Relaxed structures from a DFT study of the aqueous equilibrium [Ni(H2O)6]²⁺ + C7H5N2⁻ ⇌ [Ni(C7H5N2)(H2O)5]⁺ + H2O; ligand, in any protonation state: benzimidazole

They can include metastable forms and fragments. Learned potentials proposed many of the starting structures.

A dissolved species (7 C, 15 H, 2 N, 1 Ni and 5 O atoms, charge +1, triplet), relaxed in B3LYP-D4 in a continuum of water:
30
pbc="F F F"
Ni -0.978 0.837 -1.353
C 0.448 -1.339 2.092
C 1.47 -1.747 2.955
C 2.754 -1.293 2.661
C 3.006 -0.464 1.546
C 1.984 -0.06 0.689
C 0.683 -0.505 0.972
N -0.529 -0.282 0.323
C -1.441 -0.947 1.012
N -0.911 -1.593 2.076
H 1.267 -2.39 3.813
H 3.586 -1.586 3.307
H 4.028 -0.132 1.35
H 2.19 0.572 -0.174
H -2.502 -0.986 0.774
O -1.531 1.95 -2.903
O 0.786 0.16 -2.368
O 0.024 2.564 -0.555
O -2.785 1.522 -0.406
O -2.106 -0.832 -2.117
H -0.944 1.812 -3.66
H -3.172 2.206 -0.976
H 1.085 -0.722 -2.096
H -0.016 3.212 -1.278
H -2.339 -0.65 -3.042
H 0.969 2.461 -0.358
H -1.433 -2.162 2.739
H 0.637 0.092 -3.325
H -1.603 -1.662 -2.141
H -2.628 1.963 0.444

A dissolved species (7 C, 15 H, 2 N, 1 Ni and 5 O atoms, charge +1, triplet), relaxed in B3LYP-D4 in a continuum of water:
30
pbc="F F F"
Ni 1.226 -0.384 -1.049
C -2.57 0.471 0.643
C -3.362 0.841 1.743
C -2.723 1.114 2.952
C -1.317 1.027 3.073
C -0.515 0.663 1.992
C -1.151 0.38 0.77
N -0.658 -0.004 -0.463
C -1.761 -0.118 -1.245
N -2.925 0.149 -0.653
H -4.45 0.91 1.65
H -3.317 1.403 3.824
H -0.849 1.251 4.035
H 0.571 0.606 2.097
H -1.682 -0.413 -2.293
O 0.632 -2.134 -2.081
O 1.756 -1.503 0.677
O 1.035 0.663 -2.885
O 3.189 -0.859 -1.702
O 2.014 1.399 -0.229
H -0.083 -2.62 -1.638
H 1.353 -2.775 -2.187
H 1.086 -1.498 1.38
H 1.902 -2.442 0.477
H 0.718 1.572 -2.755
H 0.375 0.25 -3.466
H 3.848 -0.902 -0.991
H 3.542 -0.218 -2.339
H 1.365 1.916 0.277
H 2.752 1.254 0.385

A dissolved species (7 C, 13 H, 2 N, 1 Ni and 4 O atoms, charge +1, triplet), relaxed in B3LYP-D4 in a continuum of water:
27
pbc="F F F"
Ni 1.815 0.649 -0.75
C -1.764 -0.442 1.253
C -2.984 -1.125 1.249
C -3.301 -1.831 0.091
C -2.432 -1.854 -1.024
C -1.216 -1.173 -1.016
C -0.886 -0.459 0.144
N 0.234 0.306 0.456
C 0.043 0.761 1.684
N -1.133 0.343 2.202
H -3.651 -1.103 2.113
H -4.245 -2.38 0.041
H -2.722 -2.421 -1.912
H -0.542 -1.19 -1.873
H 0.737 1.397 2.231
O 2.937 -1.01 -0.047
O 2.843 1.777 0.709
O 1.92 -0.11 -2.497
O 1.083 2.513 -1.453
H 1.456 0.411 -3.168
H 2.83 -1.774 -0.638
H 0.616 2.441 -2.302
H 3.024 2.694 0.443
H 0.446 2.928 -0.848
H -1.48 0.572 3.131
H 2.666 -1.326 0.83
H 3.707 1.404 0.95

A dissolved species (7 C, 15 H, 2 N, 1 Ni and 5 O atoms, charge +1, triplet), relaxed in B3LYP-D4 in a continuum of water:
30
pbc="F F F"
Ni 1.449 -0.876 0.753
C -1.784 1.709 -0.482
C -2.853 2.021 -1.327
C -3.127 1.114 -2.349
C -2.358 -0.06 -2.518
C -1.293 -0.365 -1.673
C -1.006 0.537 -0.637
N -0.028 0.517 0.357
C -0.209 1.619 1.067
N -1.241 2.363 0.609
H -3.441 2.93 -1.19
H -3.953 1.314 -3.035
H -2.605 -0.744 -3.333
H -0.7 -1.268 -1.816
H 0.39 1.915 1.926
O 2.91 -2.186 1.054
O -0.002 -2.459 0.82
O 1.838 -1.17 -1.334
O 2.935 0.693 0.772
O 1.129 -0.556 2.857
H 1.752 -0.37 -1.878
H 2.892 -2.532 1.957
H 3.749 0.261 1.082
H 1.662 -1.158 3.4
H 0.44 -3.305 0.638
H 2.76 -1.455 -1.441
H 2.766 1.402 1.413
H 0.211 -0.728 3.121
H -0.73 -2.409 0.18
H -1.553 3.246 1.008

A dissolved species (7 C, 15 H, 2 N, 1 Ni and 5 O atoms, charge +1, triplet), relaxed in B3LYP-D4 in a continuum of water:
30
pbc="F F F"
Ni 1.222 -0.406 -1.035
C -2.574 0.488 0.636
C -3.363 0.886 1.729
C -2.723 1.157 2.938
C -1.32 1.037 3.067
C -0.521 0.644 1.993
C -1.158 0.368 0.771
N -0.667 -0.032 -0.458
C -1.768 -0.131 -1.243
N -2.93 0.163 -0.659
H -4.448 0.979 1.63
H -3.314 1.468 3.804
H -0.851 1.258 4.03
H 0.562 0.555 2.102
H -1.69 -0.433 -2.29
O 0.64 -2.151 -2.082
O 1.746 -1.512 0.695
O 1.05 0.636 -2.877
O 3.197 -0.871 -1.662
O 1.991 1.386 -0.21
H -0.087 -2.632 -1.654
H 1.359 -2.798 -2.171
H 1.005 -1.692 1.296
H 2.112 -2.384 0.478
H 0.907 1.588 -2.751
H 0.293 0.336 -3.407
H 3.875 -0.772 -0.973
H 3.494 -0.306 -2.394
H 1.308 1.933 0.211
H 2.655 1.238 0.484

A dissolved species with 12 outer waters (7 C, 39 H, 2 N, 1 Ni and 17 O atoms, charge +1, triplet), relaxed in B3LYP-D4 in a continuum of water:
66
pbc="F F F"
Ni 1.588 -0.001 -0.337
C -2.279 1.162 0.998
C -3.144 1.619 2.004
C -2.626 1.76 3.291
C -1.276 1.453 3.577
C -0.406 0.999 2.583
C -0.919 0.861 1.283
N -0.33 0.447 0.103
C -1.314 0.505 -0.807
N -2.502 0.928 -0.349
H -4.188 1.853 1.783
H -3.274 2.113 4.097
H -0.906 1.572 4.598
H 0.634 0.762 2.809
H -1.153 0.237 -1.851
O 0.983 -1.633 -1.584
O 1.802 -1.442 1.239
O 1.585 1.35 -1.984
O 3.58 -0.56 -0.855
O 2.446 1.556 0.788
H 0.142 -2.035 -1.229
H 1.656 -2.33 -1.429
H 0.928 -1.702 1.619
H 2.149 -2.264 0.813
H 1.01 2.148 -1.811
H 1.219 0.902 -2.785
H 4.125 -0.716 -0.069
H 4.012 0.191 -1.335
H 1.849 2.304 1.017
H 2.794 1.2 1.639
O 0.162 3.563 -1.439
H -0.813 3.513 -1.572
H 0.287 3.665 -0.472
O 0.741 3.679 1.3
H 1.084 4.493 1.7
H 0.085 3.335 1.928
O -4.745 -0.22 -1.357
H -3.948 0.292 -1.015
H -4.968 0.19 -2.206
O -3.636 -2.71 -1.552
H -3.596 -2.952 -2.489
H -4.056 -1.811 -1.535
O -1.13 -2.873 -0.488
H -1.148 -2.586 0.451
H -2.049 -2.78 -0.844
O -0.69 -2.187 2.167
H -1.086 -1.396 2.569
H -0.775 -2.888 2.832
O 3.386 0.067 2.898
H 2.838 -0.617 2.447
H 2.976 0.188 3.768
O 0.732 -0.32 -3.973
H 0.749 -0.958 -3.221
H -0.202 -0.245 -4.22
O 2.505 -3.584 -0.314
H 3.356 -4.043 -0.379
H 1.805 -4.285 -0.281
O -2.61 3.356 -1.821
H -3.111 4.032 -1.341
H -2.743 2.523 -1.306
O 0.309 -5.187 -0.245
H 0.196 -5.764 -1.015
H -0.309 -4.428 -0.395
O 4.279 1.62 -2.324
H 4.643 2.35 -1.8
H 3.299 1.73 -2.275

A dissolved species with 12 outer waters (7 C, 39 H, 2 N, 1 Ni and 17 O atoms, charge +1, triplet), relaxed in B3LYP-D4 in a continuum of water:
66
pbc="F F F"
Ni 0.729 -0.284 -0.144
C -2.212 2.248 -2.031
C -3.194 2.469 -3.004
C -3.402 1.448 -3.929
C -2.654 0.249 -3.881
C -1.677 0.034 -2.913
C -1.453 1.054 -1.975
N -0.578 1.139 -0.895
C -0.801 2.32 -0.341
N -1.763 3.022 -0.979
H -3.768 3.397 -3.031
H -4.159 1.575 -4.706
H -2.85 -0.528 -4.624
H -1.105 -0.892 -2.883
H -0.273 2.709 0.527
O 2.024 -1.736 0.539
O -0.755 -1.783 -0.272
O 1.4 -0.682 -2.135
O 2.282 1.206 0.086
O 0.105 0.205 1.829
H 1.98 0.05 -2.448
H 1.571 -2.239 1.23
H 3.019 0.786 0.587
H 0.783 0.04 2.523
H -0.636 -2.456 -0.995
H 1.934 -1.505 -2.155
H 2.046 2.019 0.609
H -0.726 -0.213 2.15
H -1.683 -1.444 -0.312
H -2.096 3.966 -0.716
O -0.25 -3.811 -1.966
H 0.729 -3.736 -1.889
H -0.506 -4.504 -1.315
O -1.108 -5.528 0.069
H -0.495 -6.237 0.313
H -1.05 -4.875 0.804
O -0.945 -3.397 1.898
H -0.76 -2.801 1.125
H -0.108 -3.456 2.384
O 1.744 3.427 1.53
H 1.766 3.197 2.494
H 2.439 4.091 1.411
O -3.287 -0.838 0.089
H -3.36 0.086 -0.196
H -3.082 -0.798 1.05
O 1.812 2.676 4.152
H 0.951 2.791 4.58
H 1.93 1.698 4.071
O -2.734 5.614 -0.31
H -2.048 6.235 -0.017
H -3.369 5.593 0.424
O -2.236 -1.051 2.642
H -1.896 -1.974 2.599
H -2.617 -0.94 3.526
O 2.4 -3.166 -1.556
H 2.325 -2.686 -0.656
H 3.271 -3.587 -1.591
O 2.156 0.004 3.676
H 2.202 -0.672 4.368
H 2.911 -0.178 3.057
O 3.86 -0.392 1.639
H 4.745 -0.775 1.567
H 3.193 -1.046 1.192
O 2.815 1.643 -2.554
H 2.752 1.627 -1.569
H 3.763 1.594 -2.752
